Relaxed structures: Pt3Pd on amorphous ZrO2

The learned potential PET-MAD made the oxide and the electrode by melting and quenching. DFT then relaxed the atoms toward forces of 0.1 eV/Å.

A periodic stack of oxide and electrode (O84Pd20Pt61Zr42), relaxed in r2SCAN:
207
Lattice="10.5 0 0 0 10.5 0 0 0 26.5831" pbc="T T T"
Zr 3.367 2.511 0.068
Zr 1.072 5.895 0.286
Zr 9.354 9.295 0.67
Zr 10.012 2.289 0.826
O 8.024 7.567 0.798
Zr 6.744 0.984 1.029
O 0.46 4.159 1.091
O 3.449 0.355 1.214
O 5.204 2.625 1.21
O 0.206 7.674 1.176
O 0.23 0.3 1.257
O 4.998 8.043 1.321
O 7.947 2.753 1.413
Zr 6.673 4.35 1.823
O 7.679 9.794 1.806
O 4.785 5.522 1.862
O 2.576 2.628 2.016
O 2.067 5.959 2.168
O 2.526 8.635 2.277
Zr 1.87 0.037 2.48
Zr 7.028 7.892 2.473
Zr 3.834 7.099 2.847
O 10.35 2.432 2.902
O 7.535 5.859 2.859
O 5.905 0.822 3.002
Zr 1.305 3.994 3.125
Zr 4.323 2.317 3.237
Zr 0.747 7.484 3.155
O 5.872 3.688 3.628
O 10.472 5.606 3.614
O 8.772 7.965 3.634
O 0.521 9.473 3.721
O 2.909 0.841 4.046
O 5.495 7.651 3.961
O 8.592 0.501 4.124
O 3.153 3.892 4.171
O 2.396 7.176 4.406
Zr 8.769 6.051 4.638
O 8.444 4.051 4.762
Zr 6.629 0.48 4.913
Zr 9.517 2.273 4.858
O 0.839 3.275 5.048
Zr 9.579 9.536 5.223
O 5.007 1.861 5.258
Zr 6.389 3.711 5.59
O 10.307 7.479 5.609
O 6.917 6.042 5.703
O 5.091 9.743 5.687
O 7.577 9.198 5.788
O 7.517 2.023 5.881
Zr 3.437 0.392 5.977
O 10.217 0.778 6.115
Zr 5.778 7.785 6.141
Zr 2.626 3.767 6.176
O 2.08 9.455 6.229
Zr 1.943 7.362 6.38
O 4.627 4.248 6.461
O 3.98 7.081 6.502
O 1.553 5.37 6.693
O 2.623 1.929 6.991
Pd 7.913 5.287 7.48
Pt 9.903 7.252 7.821
Pt 0.019 4.66 7.934
Pd 0.077 1.962 7.977
Pt 7.822 9.155 7.992
Pd 10.445 9.807 8.047
Pt 5.477 4.296 8.381
Pt 2.536 9.244 8.374
Pd 3.792 6.571 8.616
Pt 5.216 9.56 8.606
Pt 6.21 1.736 8.856
Pt 6.474 6.975 8.878
Pd 3.411 1.261 8.976
Pt 8.578 3.389 9.197
Pt 3.005 3.799 9.297
Pt 8.645 0.705 9.61
Pt 9.112 5.997 10.05
Pt 0.597 3.287 10.157
Pt 1.362 5.844 10.221
Pt 0.153 8.347 10.234
Pt 0.836 0.485 10.314
Pt 6.682 4.854 10.543
Pt 8.032 8.482 10.478
Pt 2.757 8.084 10.605
Pt 6.376 0.114 10.892
Pt 4.04 5.475 10.938
Pt 5.336 8.127 10.898
Pd 4.912 2.634 11.122
Pt 3.815 0.025 11.256
Pd 7.6 2.302 11.523
Pt 2.338 2.155 11.82
Pt 10.136 1.923 12.202
Pt 8.995 4.38 12.433
Pt 7.678 6.642 12.464
Pt 10.331 6.842 12.482
Pt 1.639 9.479 12.499
Pd 9.498 9.479 12.488
Pt 1.116 4.386 12.685
Pt 5.11 6.513 13.009
Pt 2.46 6.734 12.953
Pd 6.842 9.122 13.036
Pt 6.35 4.076 13.058
Pt 3.699 4.027 13.196
Pt 4.207 8.961 13.42
Pd 5.574 1.049 13.457
Pt 8.238 0.821 13.8
Pt 2.966 0.777 14.001
Pt 0.35 0.542 14.348
Pt 8.746 7.81 14.625
Pt 9.75 3.082 14.694
Pt 0.949 8.187 14.732
Pt 0.154 5.623 14.965
Pt 7.088 2.738 15.144
Pt 1.914 3.065 15.051
Pt 7.959 5.293 15.069
Pt 6.156 7.437 15.166
Pd 4.467 2.461 15.416
Pt 2.771 5.568 15.373
Pt 5.329 4.969 15.482
Pd 6.943 9.883 15.642
Pt 3.635 7.995 15.852
Pt 1.914 10.157 16.273
Pt 4.527 0.097 16.469
Pt 8.714 1.134 16.465
Pt 9.74 9.181 16.566
Pt 0.538 2.132 17.022
Pd 8.902 3.853 17.221
Pt 9.383 6.552 17.151
Pt 3.543 3.877 17.447
Pd 1.019 4.698 17.407
Pd 1.419 7.329 17.411
Pd 6.215 3.234 17.597
Pd 6.795 6.037 17.552
Pt 5.731 8.507 17.654
Pt 3.983 6.467 17.995
Pt 6.594 0.509 18.094
Pt 2.83 1.377 18.13
Pd 3.177 9.174 18.52
Pt 0.522 10.318 18.526
Pd 8.242 8.69 18.555
Pd 8.932 1.367 18.939
O 6.611 3.337 19.653
O 4.574 5.446 19.879
O 5.577 0.457 20.08
O 3.362 2.191 20.227
O 8.386 5.447 20.226
Zr 6.541 6.406 20.268
O 7.147 8.317 20.396
O 1.842 4.937 20.455
O 1.028 7.376 20.492
Zr 10.408 5.69 20.551
Zr 4.908 3.49 20.671
O 10.244 3.53 20.799
Zr 3.076 6.671 20.847
O 8.241 1.413 20.884
O 2.97 8.937 20.897
Zr 0.744 9.393 20.916
Zr 8.164 3.427 21.031
Zr 3.782 0.256 21.117
Zr 7.155 10.244 21.202
O 1.437 0.81 21.282
Zr 1.652 2.968 21.378
O 9.276 9.408 21.461
O 5.068 7.16 21.605
O 6.431 4.729 21.797
O 3.485 4.03 22.113
O 5.689 2.359 22.39
O 10.084 5.821 22.478
O 5.406 9.94 22.488
O 2.791 6.604 22.857
O 3.287 1.004 22.975
O 8.517 3.212 23.069
O 0.798 8.854 23.078
O 7.698 0.185 23.326
O 1.249 3.406 23.359
Zr 5.465 7.903 23.412
O 7.521 7.954 23.532
Zr 9.219 9.266 23.466
Zr 6.199 4.059 23.759
Zr 5.17 1.074 24.023
Zr 2.937 4.629 23.964
O 10.207 0.544 24.09
Zr 9.86 4.716 24.145
O 7.785 5.273 24.228
O 4.867 5.62 24.223
Zr 2.048 7.844 24.323
O 3.871 8.816 24.284
Zr 1.724 0.757 24.455
Zr 8.553 1.714 24.487
O 4.272 3.095 24.61
O 1.325 5.824 24.754
O 6.638 2.309 24.924
O 3.659 0.832 25.403
O 9.286 8.559 25.396
O 9.609 3.112 25.503
Zr 7.841 6.885 25.486
O 5.831 7.576 25.483
O 1.812 9.576 25.539
O 9.669 5.88 25.836
O 1.468 2.014 26.016
O 2.938 7.307 26.238
O 5.78 10.443 26.154
O 3.083 4.617 26.254
O 8.601 0.757 26.447
Zr 4.707 6.12 26.466
Zr 3.942 9.39 26.476
O 6.587 5.253 26.577

A periodic stack of oxide and electrode (O84Pd20Pt61Zr42), relaxed in r2SCAN:
207
Lattice="10.5 0 0 0 10.5 0 0 0 27.2356" pbc="T T T"
Zr 7.277 1.238 0.069
O 5.888 7.153 0.135
Zr 2.675 3.124 0.181
O 3.317 1.109 0.484
Zr 9.846 3.219 0.457
Zr 7.36 5.839 0.561
O 1.199 4.317 1.016
O 0.475 7.103 1.206
Zr 9.336 8.757 1.285
O 3.38 6.315 1.389
O 0.44 1.899 1.502
O 8.121 2.61 1.473
O 9.109 4.966 1.492
Zr 2.278 8.262 1.762
O 6.11 0.991 1.941
O 0.683 9.514 2.018
O 3.783 3.162 2.083
O 6.328 4.865 2.095
O 8.215 7.511 2.346
O 3.821 9.534 2.277
Zr 4.157 1.139 2.432
O 8.809 10.39 2.421
Zr 0.489 5.47 2.609
Zr 4.339 5.068 2.729
Zr 0.152 0.762 3.044
Zr 7.917 3.882 3.166
O 2.195 0.968 3.505
O 6.321 9.255 3.478
O 2.201 4.939 3.728
O 2.666 7.705 3.653
Zr 7.332 0.573 3.764
O 9.834 4.377 3.836
O 5.183 6.753 3.785
O 6.565 2.631 3.947
O 9.13 1.796 4.1
Zr 7.469 7.734 4.221
Zr 4.469 8.805 4.152
O 0.134 6.806 4.261
O 4.527 0.503 4.449
O 7.553 5.61 4.521
O 4.536 4.239 4.662
O 8.456 9.463 4.785
O 0.38 0.098 5.349
Zr 1.842 7.193 5.447
Zr 2.5 0.708 5.466
O 1.188 2.553 5.511
Zr 2.545 4.1 5.556
Zr 9.485 5.513 5.635
O 3.012 9.113 5.706
Zr 5.657 2.573 5.811
Zr 5.428 5.891 5.799
O 5.9 7.952 5.776
O 7.001 1.057 5.872
Zr 9.832 1.95 6.11
O 3.614 2.344 6.144
O 8.819 3.656 6.099
O 3.411 6.037 6.099
O 8.602 7.333 6.123
O 0.974 5.342 6.301
Zr 9.513 9.236 6.456
O 6.202 4.273 6.649
O 0.676 8.181 6.711
O 9.078 0.482 7.407
Pt 3.353 9.132 7.822
Pt 5.729 7.807 7.853
Pt 7.082 1.346 8.024
Pd 8.317 3.825 8.134
Pt 8.166 6.794 8.126
Pd 2.721 1.411 8.322
Pt 0.11 5.569 8.414
Pt 0.388 3.015 8.606
Pd 0.321 0.34 8.742
Pt 0.808 8.121 8.794
Pt 5.072 2.785 8.929
Pd 4.946 0.168 9.235
Pt 4.817 5.455 9.307
Pt 2.739 3.823 9.411
Pd 8.942 8.947 9.62
Pt 2.375 6.31 9.96
Pt 4.405 8.104 10.012
Pd 2.353 9.874 10.248
Pt 7.09 4.275 10.355
Pt 6.807 6.932 10.369
Pd 9.356 2.162 10.497
Pt 9.268 5.929 10.534
Pt 6.742 1.667 10.601
Pt 6.649 9.534 10.843
Pd 1.644 1.863 10.874
Pt 0.861 4.456 11.351
Pt 0.691 7.733 11.411
Pt 10.474 10.289 11.396
Pt 4.67 3.547 11.467
Pd 4.164 0.873 11.796
Pd 4.202 6.18 11.964
Pt 8.537 8.086 12.242
Pt 8.186 0.603 12.437
Pt 3.41 8.741 12.362
Pt 8.457 3.469 12.602
Pd 6.891 5.554 12.714
Pt 5.997 8.179 13.022
Pt 0.1 2.067 13.116
Pt 2.622 2.853 13.115
Pt 9.886 5.84 13.117
Pd 6.123 2.186 13.348
Pd 2.025 0.154 13.605
Pt 2.011 5.362 13.627
Pt 9.891 9.707 13.889
Pt 4.675 4.403 13.982
Pt 1.486 7.972 13.991
Pt 4.681 10.361 14.252
Pt 3.925 7.151 14.515
Pt 7.276 9.941 14.606
Pd 8.391 1.89 14.903
Pt 8.37 4.671 14.995
Pt 8.63 7.607 15.006
Pt 6.339 6.442 15.104
Pt 0.294 3.612 15.347
Pd 0.363 1.01 15.637
Pt 2.864 3.304 15.712
Pt 0.291 6.249 15.725
Pt 5.255 1.903 15.957
Pt 2.949 0.674 16.1
Pt 5.553 8.713 16.178
Pt 0.355 8.898 16.185
Pt 2.735 5.916 16.493
Pd 2.932 8.62 16.541
Pt 5.031 4.615 16.599
Pt 7.257 3.293 17.007
Pt 7.247 0.62 17.081
Pt 9.386 4.74 17.598
Pt 9.464 2.091 17.705
Pt 7.06 5.965 17.66
Pt 9.271 7.371 17.781
Pt 9.462 10.017 18.016
Pt 1.134 3.496 18.077
Pd 4.651 7.06 18.052
Pt 1.323 0.873 18.202
Pt 3.571 2.353 18.175
Pt 6.995 8.691 18.237
Pd 4.792 10.446 18.179
Pt 0.901 6.134 18.731
Pd 1.335 8.748 18.713
Pd 5.619 3.995 18.99
Pt 3.165 4.959 18.976
O 7.85 8.805 20.163
O 4.534 10.412 20.299
Zr 9.787 8.557 20.665
O 5.803 3.503 20.927
O 9.037 3.499 20.862
O 2.231 4.319 20.928
O 1.569 8.562 21.05
Zr 2.685 6.666 21.055
Zr 6.101 9.291 21.067
O 9.768 0.008 21.176
O 4.177 8.022 21.292
Zr 10.492 4.71 21.415
O 9.346 6.524 21.353
Zr 3.119 9.928 21.682
Zr 3.995 3.429 21.785
O 3.037 1.584 22.049
O 7.025 0.342 22.083
Zr 7.451 3.484 22.159
O 6.617 7.602 22.156
O 3.954 5.569 22.337
O 1.22 6.208 22.469
Zr 8.964 0.228 22.938
O 9.521 8.679 22.88
O 4.858 9.682 22.93
O 9.131 4.593 23.116
O 5.648 2.634 23.202
Zr 8.295 6.563 23.188
O 0.999 3.673 23.344
O 6.717 4.986 23.374
Zr 5.013 7.423 23.444
O 1.875 10.091 23.382
O 8.183 2.177 23.539
O 2.859 7.523 23.668
Zr 0.938 8.255 23.81
Zr 5.906 0.771 23.936
O 0.02 1.279 23.877
Zr 2.072 1.699 23.936
O 3.482 3.508 23.897
Zr 2.457 5.291 23.923
O 9.98 6.679 24.407
Zr 9.79 3.118 24.52
O 7.016 7.334 24.583
O 7.44 10.123 24.593
O 3.833 0.818 24.822
O 4.543 5.852 24.805
Zr 5.585 3.965 24.994
O 4.829 8.423 25.357
O 6.176 2.074 25.744
O 0.678 8.442 25.729
O 1.526 2.54 25.832
O 2.034 5.941 25.814
O 9.974 4.54 26.044
Zr 6.955 8.636 26.057
O 8.971 2.089 26.272
O 6.97 4.68 26.301
Zr 0.081 6.528 26.305
Zr 3.902 10.12 26.402
Zr 3.99 6.675 26.61
O 4.127 4.234 26.661
O 5.782 10.244 26.843
O 8.633 7.337 26.946
O 2.969 8.428 27.111
O 8.259 9.895 27.195

A periodic stack of oxide and electrode (O84Pd20Pt61Zr42), relaxed in r2SCAN:
207
Lattice="10.5 0 0 0 10.5 0 0 0 27.2839" pbc="T T T"
O 4.927 5.381 0.011
Zr 3.178 4.136 0.063
Zr 6.92 2.145 0.181
O 8.818 3.243 0.186
O 0.929 8.199 0.343
O 0.132 0.807 0.66
O 8.889 8.792 0.728
O 8.032 0.587 0.861
O 2.139 5.723 0.874
O 5.59 0.254 1.018
O 2.481 10.262 0.957
O 7.232 5.997 1.055
O 10.003 5.839 1.518
Zr 5.237 6.759 1.487
O 0.616 3.35 1.584
O 3.875 8.2 1.714
O 6.515 8.406 1.867
Zr 1.772 1.582 2.023
O 6.801 3.087 2.006
Zr 1.858 8.648 2.118
O 3.278 3.759 2.188
Zr 9.034 3.789 2.204
Zr 8.498 7.157 2.283
Zr 9.326 10.469 2.344
O 3.781 1.257 2.392
Zr 1.568 4.914 2.778
Zr 4.921 9.859 2.85
O 0.91 10.433 2.95
Zr 5.077 2.696 3.031
O 9.992 8.453 3.033
O 9.371 1.966 3.099
O 8.099 5.227 3.267
O 5.195 6.087 3.311
O 1.784 6.925 3.363
O 5.863 0.938 3.825
O 3.124 9.518 3.752
O 10.332 4.32 3.937
O 8.282 10.129 4.029
O 1.709 2.12 4.122
O 8.018 7.362 4.412
O 5.708 8.952 4.582
O 2.322 4.87 4.757
O 4.889 3.347 4.854
Zr 1.916 0.081 4.998
Zr 5.779 6.943 4.99
Zr 10.187 2.453 5.132
Zr 8.787 5.411 5.143
Zr 9.588 8.766 5.186
Zr 1.937 6.821 5.364
O 10.407 0.453 5.463
Zr 6.854 10.431 5.486
O 1.215 8.744 5.584
O 10.297 6.666 5.687
O 8.509 3.465 5.776
O 3.894 7.005 5.83
Zr 2.857 3.161 5.888
O 6.809 5.459 5.922
O 3.204 1.11 6.117
O 0.968 3.121 6.5
O 8.2 9.3 6.482
O 6.584 1.588 6.602
Zr 6.193 3.561 6.599
O 4.192 3.837 7.224
Pd 4.538 0.045 7.41
Pd 4.881 7.952 7.444
Pd 6.437 1.449 9.04
Pt 6.548 4.08 9.144
Pt 9.002 9.32 9.145
Pt 9.114 1.438 9.208
Pd 9.155 4.083 9.18
Pt 6.445 6.654 9.171
Pt 9.1 6.721 9.208
Pt 6.328 9.304 9.166
Pd 3.877 4.041 9.282
Pt 3.745 1.413 9.513
Pt 3.777 6.664 9.459
Pt 1.182 1.432 9.603
Pt 1.233 4.083 9.583
Pt 1.171 6.709 9.555
Pt 1.11 9.328 9.614
Pt 3.652 9.308 9.591
Pt 8.085 0.131 11.286
Pd 5.41 2.733 11.307
Pt 8.059 2.755 11.271
Pt 8.098 5.392 11.314
Pt 8.088 8.011 11.32
Pd 5.34 0.124 11.366
Pd 5.452 5.356 11.375
Pt 5.408 7.995 11.442
Pd 2.812 2.667 11.634
Pt 2.861 5.379 11.633
Pt 0.171 2.768 11.698
Pt 0.212 5.408 11.741
Pt 0.312 0.143 11.786
Pd 0.195 8.031 11.779
Pt 2.793 8.098 11.792
Pt 7.086 1.448 13.376
Pt 7.121 4.077 13.411
Pt 7.096 9.311 13.398
Pt 4.412 1.408 13.544
Pt 7.152 6.696 13.46
Pt 4.477 4.044 13.566
Pd 4.32 9.32 13.595
Pt 4.488 6.704 13.66
Pt 1.828 1.276 13.823
Pt 9.704 1.451 13.801
Pd 1.858 4.049 13.807
Pt 9.726 4.085 13.815
Pt 9.769 6.71 13.894
Pt 9.756 9.345 13.858
Pt 1.885 6.794 13.971
Pt 6.137 0.151 15.53
Pt 6.256 2.758 15.579
Pt 6.172 8.023 15.628
Pt 6.324 5.392 15.677
Pt 3.466 0.104 15.798
Pt 3.601 2.72 15.832
Pt 8.738 0.139 15.911
Pt 8.857 2.753 15.933
Pt 3.631 5.359 15.871
Pd 3.48 7.988 15.938
Pt 0.856 0.007 15.956
Pt 0.984 2.646 16.031
Pd 8.797 8.007 15.986
Pd 1.063 5.289 16.141
Pt 8.947 5.381 16.069
Pt 0.916 7.901 16.209
Pt 5.015 6.668 17.724
Pt 4.957 9.568 17.723
Pt 5.113 3.914 17.759
Pt 6.408 1.483 17.977
Pt 7.765 3.89 18.026
Pt 7.602 9.496 17.979
Pd 2.504 3.911 18.136
Pd 7.75 6.716 18.079
Pt 10.228 9.408 18.122
Pd 2.375 9.488 18.117
Pt 10.383 3.741 18.217
Pt 3.787 1.51 18.253
Pt 10.345 6.369 18.271
Pt 8.99 1.378 18.357
Pd 1.107 1.367 18.472
Pt 6.013 8.118 19.599
Pd 6.14 5.304 19.706
O 1.09 6.455 19.953
O 2.115 9.402 20.324
O 4.109 1.396 20.424
O 3.356 4.469 20.528
Zr 4.064 9.891 20.75
O 9.546 8.462 20.862
Zr 0.364 10.087 20.881
O 6.416 3.62 20.966
O 6.06 9.601 21.141
Zr 2.704 6.255 21.17
Zr 4.454 3.111 21.436
Zr 10.16 6.506 21.402
O 9.107 4.715 21.511
O 4.114 7.66 21.464
O 0.714 1.516 21.704
O 6.533 6.447 21.808
Zr 7.696 8.674 21.833
Zr 10.29 3.159 22.325
O 1.001 4.776 22.369
O 1.274 7.264 22.426
Zr 7.275 4.6 22.485
O 8.548 10.321 22.651
O 3.615 10.401 22.709
O 1.012 9.801 22.827
O 3.219 2.681 23.048
O 3.501 5.631 23.042
O 8.829 7.169 22.951
O 5.523 3.854 23.229
Zr 5.089 6.867 23.249
O 8.51 2.838 23.299
O 6.034 1.17 23.513
Zr 2.006 0.985 23.574
O 6.487 8.58 23.662
O 0.84 2.746 24.139
Zr 8.024 0.971 24.177
Zr 2.081 4.543 24.193
O 3.777 8.2 24.168
Zr 1.677 8.255 24.161
Zr 4.977 9.956 24.29
O 6.742 5.918 24.356
Zr 5.087 2.665 24.784
Zr 8.287 7.569 24.856
O 3.731 1.047 25.062
O 1.754 6.386 25.101
O 3.65 4.039 25.34
O 10.356 8 25.303
O 1.498 10.112 25.263
O 9.66 1.208 25.533
O 8.355 9.556 25.5
O 6.748 3.482 25.783
O 6.609 0.826 25.852
O 8.972 5.958 26.029
O 1.092 4.327 26.237
O 6.776 7.569 26.338
O 4.865 9.489 26.252
Zr 6.947 5.423 26.436
Zr 10.252 9.783 26.458
Zr 0.133 2.56 26.723
Zr 0.442 6.349 26.837
Zr 3.877 0.602 27.145
O 2.253 2.192 27.247
O 4.814 2.515 27.174
Zr 6.915 9.467 27.23

A periodic stack of oxide and electrode (O84Pd20Pt61Zr42), relaxed in r2SCAN:
207
Lattice="10.5 0 0 0 10.5 0 0 0 26.3987" pbc="T T T"
O 8.378 0.256 0.006
Zr 6.923 1.932 0.051
Zr 4.353 6.59 0.197
Zr 4.293 10.043 0.355
O 2.768 5.714 0.791
O 8.641 7.338 0.933
O 0.144 1.418 1.088
O 0.37 4.124 1.092
O 0.158 9.235 1.179
O 3.79 8.279 1.449
O 2.861 0.456 1.505
O 5.273 1.233 1.466
O 6.178 9.272 1.471
O 0.576 6.792 1.665
O 8.061 4.636 1.875
O 5.4 6.195 2.024
O 7.656 1.81 2.085
Zr 9.455 2.866 2.094
O 2.862 3.544 2.279
Zr 1.647 5.129 2.389
Zr 1.04 0.163 2.455
Zr 3.809 1.984 2.834
Zr 9.665 7.793 2.806
Zr 6.768 0.109 2.938
O 8.497 9.519 3.07
Zr 6.657 5.055 3.237
Zr 4.512 7.678 3.288
O 10.157 1.365 3.561
O 0.055 3.93 3.64
O 5.274 3.555 3.797
O 2.961 6.32 3.8
O 8.098 6.597 3.784
O 2.228 1.221 3.891
O 0.53 9.162 3.908
O 5.144 0.949 4.229
O 5.917 8.928 4.221
O 0.258 6.52 4.31
O 7.806 3.849 4.583
O 5.549 6.293 4.702
O 7.656 0.891 4.821
O 3.371 8.813 4.768
Zr 0.872 2.474 5.047
Zr 9.414 10.402 4.969
O 2.631 3.621 5.123
Zr 9.408 5.095 5.19
Zr 6.318 2.467 5.3
Zr 1.748 7.616 5.265
Zr 3.956 5.032 5.526
Zr 7.182 7.491 5.572
O 8.916 8.559 5.678
Zr 4.838 9.938 5.89
O 0.072 0.977 6.113
O 10.391 3.863 6.345
O 8.074 5.977 6.418
O 2.898 6.439 6.448
O 5.42 3.939 6.457
O 5.644 1.135 6.755
O 6.13 8.741 6.779
Pd 2.983 2.418 6.867
Pt 10.316 7.974 7.156
Pt 5.042 4.131 8.537
Pt 3.643 9.185 8.546
Pt 10.281 3.914 8.704
Pt 7.684 3.999 8.741
Pt 6.171 1.577 8.762
Pt 2.396 4.004 8.827
Pd 1.007 6.471 8.939
Pt 3.621 6.537 8.855
Pd 6.271 6.534 8.949
Pd 6.276 9.281 8.85
Pt 3.54 1.228 9.029
Pt 0.935 1.392 9.007
Pt 8.807 1.437 8.953
Pt 1.074 9.24 8.993
Pt 8.888 6.47 9.114
Pt 8.895 9.226 9.128
Pt 4.788 2.515 11.036
Pt 7.397 2.495 11.031
Pt 4.765 5.131 10.96
Pt 4.863 7.77 11.004
Pt 4.854 10.37 10.995
Pt 2.17 2.519 11.145
Pt 7.401 5.122 11.141
Pt 7.5 7.748 11.145
Pt 2.253 7.762 11.069
Pt 2.241 10.369 11.136
Pt 7.467 10.384 11.087
Pt 10.036 2.494 11.162
Pt 10.035 5.088 11.161
Pd 2.146 5.155 11.162
Pt 10.121 10.37 11.223
Pt 10.155 7.708 11.277
Pd 3.503 1.043 13.247
Pd 6.103 1.089 13.194
Pt 3.499 3.675 13.202
Pt 6.11 3.696 13.192
Pd 3.545 6.329 13.232
Pt 3.501 8.928 13.238
Pt 6.135 8.971 13.211
Pt 0.868 1.003 13.349
Pt 8.716 1.047 13.322
Pt 0.852 3.674 13.322
Pt 8.731 3.672 13.35
Pt 6.196 6.328 13.255
Pd 8.791 8.906 13.346
Pt 0.955 6.298 13.441
Pt 8.849 6.267 13.449
Pt 0.922 8.864 13.444
Pd 4.863 4.95 15.31
Pt 4.756 7.587 15.323
Pd 2.168 2.276 15.403
Pd 4.796 2.332 15.369
Pt 2.214 4.99 15.374
Pd 7.502 7.54 15.444
Pt 4.772 10.208 15.363
Pt 7.421 10.183 15.367
Pt 7.412 2.333 15.452
Pt 10.041 2.309 15.489
Pd 7.484 4.929 15.515
Pt 2.193 10.043 15.494
Pd 10.057 10.159 15.487
Pt 10.239 7.547 15.648
Pt 10.136 4.909 15.724
Pt 3.475 3.644 17.417
Pt 3.457 6.236 17.364
Pt 6.08 8.878 17.41
Pt 6.099 0.969 17.503
Pd 6.066 6.216 17.472
Pt 0.814 1.004 17.592
Pt 3.475 0.976 17.559
Pt 8.705 0.954 17.609
Pd 6.081 3.576 17.618
Pd 3.433 8.805 17.592
Pt 8.664 8.845 17.632
Pt 0.769 8.9 17.714
Pd 8.698 3.543 17.798
Pt 0.839 3.609 17.829
Pt 8.722 6.198 17.776
Pd 0.871 6.274 17.829
O 5.847 6.784 19.423
O 1.044 9.566 19.704
O 1.483 2.939 19.8
O 3.462 1.062 19.903
O 8.309 5.876 19.873
O 0.924 6.526 19.922
Zr 8.004 0.155 20.104
O 3.523 8.212 20.078
Zr 7.358 3.982 20.24
O 6.3 9.446 20.32
O 5.279 4.173 20.38
Zr 1.253 0.95 20.516
Zr 4.286 6.307 20.526
Zr 0.695 4.652 20.611
Zr 7.388 7.499 20.638
O 7.519 2.042 20.685
O 8.861 8.947 20.891
Zr 4.373 9.961 20.908
Zr 3.762 2.898 20.999
Zr 1.478 8.143 21.021
O 2.79 4.839 21.115
O 9.857 0.97 21.167
O 9.399 3.939 21.29
O 5.773 6.709 21.911
O 2.485 9.911 21.905
O 4.794 1.286 22.128
O 2.123 2.131 22.157
O 3.011 7.191 22.347
O 7.55 0.163 22.394
O 7.267 3.982 22.419
O 8.321 7.107 22.526
Zr 8.64 2.026 22.621
O 0.625 5.441 22.564
O 0.53 8.548 22.764
O 4.902 9.138 22.832
O 4.055 3.762 22.971
Zr 9.058 9.169 23.044
Zr 9.017 5.212 23.09
Zr 2.576 5.428 23.399
Zr 5.83 0.366 23.694
O 9.619 3.371 23.847
O 9.623 0.47 23.87
Zr 5.851 7.371 23.879
Zr 2.667 8.842 23.854
Zr 2.917 2.109 24.082
Zr 5.858 3.9 24.097
O 7.147 2.047 24.196
O 7.148 8.917 24.229
O 7.324 5.491 24.335
O 4.589 5.737 24.535
O 3.538 0.145 24.642
O 2.05 3.972 24.712
O 1.939 6.912 24.747
O 4.804 2.298 24.919
O 1.158 1.673 25.115
O 4.311 8.257 25.234
O 9.473 8.616 25.168
O 9.8 5.644 25.316
O 1.454 9.286 25.432
Zr 0.226 3.483 25.582
O 5.998 0.075 25.715
Zr 10.377 0.14 25.788
O 6.463 7.038 26.009
Zr 0.445 7.491 26.109
O 6.375 3.972 26.172
Zr 7.572 8.895 26.322
O 8.814 3.022 26.393
Zr 7.942 5.487 26.362
